Relaxed point defects in TaSc2GaC2 (P63/mmc)

Each is one defect in a periodic cell, named by the atoms that it adds and removes. Nearby atoms may have rearranged, and its site needn't be the most stable one. Unless it was free, the lattice is the bulk crystal's, which may come from another functional.

One interstitial He atom (C28Ga14HeSc28Ta14), relaxed in r2SCAN with the lattice free:
85
Lattice="6.4308 5.569 0 1.6086 -8.3546 0 0 0 -19.5753" pbc="T T T"
C 1.61 -4.644 -18.31
C 4.824 -4.647 -18.309
C 3.216 -1.858 -18.309
C 6.435 -1.861 -18.309
C 1.609 0.925 -18.319
C 4.826 0.924 -18.31
C 6.431 3.708 -18.31
Sc 1.612 -6.501 -17.043
Sc 3.22 -3.718 -17.038
Sc 6.433 -3.715 -17.038
Sc 1.608 -0.93 -17.042
Sc 4.823 -0.933 -17.038
Sc 3.216 1.85 -17.042
Sc 6.433 1.852 -17.034
Ga 3.216 -5.581 -14.691
Ga 1.613 -2.779 -14.691
Ga 4.825 -2.789 -14.691
Ga 0.008 0 -14.691
Ga 3.211 0 -14.691
Ga 6.439 -0.012 -14.691
Ga 4.814 2.779 -14.691
Sc 1.612 -6.501 -12.339
Sc 3.22 -3.718 -12.344
Sc 6.433 -3.715 -12.344
Sc 1.608 -0.93 -12.339
Sc 4.823 -0.933 -12.344
Sc 3.216 1.85 -12.34
Sc 6.433 1.852 -12.348
C 1.61 -4.644 -11.072
C 4.824 -4.647 -11.073
C 3.216 -1.858 -11.073
C 6.435 -1.861 -11.073
C 1.609 0.925 -11.063
C 4.826 0.924 -11.072
C 6.431 3.708 -11.072
Ta 1.61 -8.351 -9.791
Ta 3.224 -5.576 -9.791
Ta 1.612 -2.785 -9.808
Ta 4.825 -2.789 -9.796
Ta 3.211 -0.007 -9.791
Ta 6.435 -0.008 -9.808
Ta 4.82 2.781 -9.808
C 1.619 -6.508 -8.51
C 3.223 -3.718 -8.541
C 6.431 -3.712 -8.541
C 1.609 -0.92 -8.51
C 4.821 -0.937 -8.541
C 3.207 1.847 -8.51
C 6.432 1.852 -8.55
Sc 1.608 -4.622 -7.285
Sc 4.845 0.913 -7.285
Sc 6.413 3.696 -7.285
Sc 4.851 -4.639 -7.248
Sc 3.21 -1.885 -7.25
Sc 6.414 -1.842 -7.249
Sc 1.609 0.925 -7.212
Ga 3.16 -4.86 -4.903
Ga 7.435 -3.203 -4.903
Ga 4.817 -2.787 -4.903
Ga 1.425 -2.697 -4.903
Ga 3.866 -0.313 -4.903
Ga 6.609 0.116 -4.903
He 1.6 0.915 -4.903
Ga 4.838 2.566 -4.903
Sc 4.851 -4.639 -2.558
Sc 3.21 -1.885 -2.557
Sc 6.414 -1.842 -2.558
Sc 1.609 0.925 -2.594
Sc 1.608 -4.622 -2.522
Sc 4.845 0.913 -2.521
Sc 6.413 3.696 -2.522
C 1.619 -6.508 -1.296
C 3.223 -3.718 -1.266
C 6.431 -3.712 -1.266
C 1.609 -0.92 -1.296
C 4.821 -0.937 -1.265
C 3.207 1.847 -1.296
C 6.432 1.852 -1.257
Ta 1.61 -8.351 -0.016
Ta 3.224 -5.576 -0.016
Ta 1.612 -2.785 0.002
Ta 4.825 -2.789 -0.011
Ta 3.211 -0.007 -0.015
Ta 6.435 -0.008 0.002
Ta 4.82 2.781 0.002
